Relaxed crystal structures

BaSrAuP (F-43m), relaxed in r2SCAN+rVV10:
{"group": "F-43m", "cell": {"a": 7.659}, "sites": [["Ba", "4c", 0.25, 0.25, 0.25], ["Sr", "4d", 0.75, 0.75, 0.75], ["Au", "4a", 0, 0, 0], ["P", "4b", 0.5, 0.5, 0.5]]}

Ba8Au4AsP3 (Pm-3m), relaxed in r2SCAN+rVV10:
{"group": "Pm-3m", "cell": {"a": 7.848}, "sites": [["Ba", "8g", 0.2514, 0.2514, 0.2514], ["As", "1a", 0, 0, 0], ["P", "3c", 0, 0.5, 0.5], ["Au", "1b", 0.5, 0.5, 0.5], ["Au", "3d", 0.5, 0, 0]]}

Ba2AuP (Cmcm), relaxed in r2SCAN+rVV10:
{"group": "Cmcm", "cell": {"a": 7.884, "b": 11.192, "c": 5.458}, "sites": [["Ba", "8g", 0.2319, 0.1227, 0.25], ["Au", "4c", 0, 0.3918, 0.25], ["P", "4c", 0, 0.8516, 0.25]]}
